Relaxed structures: Pm-3m HoHg(110) on P21/m ZrSe3(001)

1 cell of HoHg(110) on 1 of ZrSe3(001), with [001] along [010]; the film is strained by +4.7% and +2.8% in the plane and −2.7% along its normal. The learned potential PET-MAD placed the film on the substrate, for up to three pairs of terminations. DFT then relaxed up to 6 Å on each side of the interface, with the rest of the substrate held and the rest of the film rigid, and the same atoms of each slab alone.

The interface (5 Hg, 5 Ho, 18 Se and 6 Zr atoms), relaxed in r2SCAN+rVV10:
34
Lattice="3.761 0 0 0 5.4177 0 0 0 51.2" pbc="T T F"
Se 0.942 5.232 6.743
Se 0.933 2.155 6.768
Zr 2.818 0.978 8.389
Se 2.821 3.69 9.376
Se 0.939 0.977 10.371
Zr 0.94 3.688 11.357
Se 2.821 2.49 12.961
Se 2.821 4.844 13.019
Se 0.94 1.056 16.198
Se 0.94 3.41 16.256
Zr 2.821 2.211 17.86
Se 2.821 4.924 18.832
Se 0.94 2.209 19.849
Zr 0.94 4.922 20.821
Se 2.821 3.724 22.425
Se 2.821 0.66 22.483
Se 0.94 2.29 25.662
Se 0.94 4.644 25.72
Zr 2.821 3.445 27.324
Se 2.822 0.738 28.306
Se 0.942 3.444 29.319
Zr 0.942 0.736 30.288
Se 2.824 2.085 31.92
Se 2.824 4.803 31.919
Ho 0.946 0.735 33.786
Hg 2.851 3.447 34.611
Hg 2.834 0.728 36.596
Ho 0.964 3.43 36.829
Ho 0.96 0.722 39.249
Hg 2.841 3.431 39.249
Hg 2.834 0.718 41.82
Ho 0.965 3.425 41.825
Ho 0.958 0.715 44.321
Hg 2.836 3.428 44.377

The slab of P21/m ZrSe3(001) alone (18 Se and 6 Zr atoms), relaxed in r2SCAN+rVV10:
24
Lattice="3.761 0 0 0 5.4177 0 0 0 38.4" pbc="T T F"
Se 0.933 2.155 6.627
Se 0.942 5.232 6.602
Zr 2.818 0.978 8.248
Se 2.821 3.69 9.235
Se 0.939 0.977 10.23
Zr 0.94 3.688 11.216
Se 2.821 2.49 12.82
Se 2.821 4.844 12.878
Se 0.94 1.056 16.057
Se 0.94 3.41 16.115
Zr 2.821 2.211 17.719
Se 2.821 4.924 18.692
Se 0.94 2.209 19.708
Zr 0.94 4.922 20.68
Se 2.821 0.66 22.342
Se 2.821 3.724 22.285
Se 0.94 2.29 25.521
Se 0.94 4.644 25.579
Zr 2.821 3.445 27.183
Se 2.821 0.739 28.157
Se 0.941 3.443 29.171
Zr 0.941 0.736 30.145
Se 2.821 1.904 31.788
Se 2.822 4.971 31.77

The strained slab of Pm-3m HoHg(110) alone (5 Hg and 5 Ho atoms), relaxed in r2SCAN+rVV10:
10
Lattice="3.761 0 0 0 5.4177 0 0 0 24" pbc="T T F"
Ho 0.961 0.712 7.032
Hg 2.834 3.422 7.027
Hg 2.841 0.713 9.474
Ho 0.95 3.421 9.459
Ho 0.96 0.715 11.996
Hg 2.84 3.423 11.996
Hg 2.834 0.711 14.567
Ho 0.964 3.417 14.572
Ho 0.958 0.707 17.068
Hg 2.836 3.42 17.124
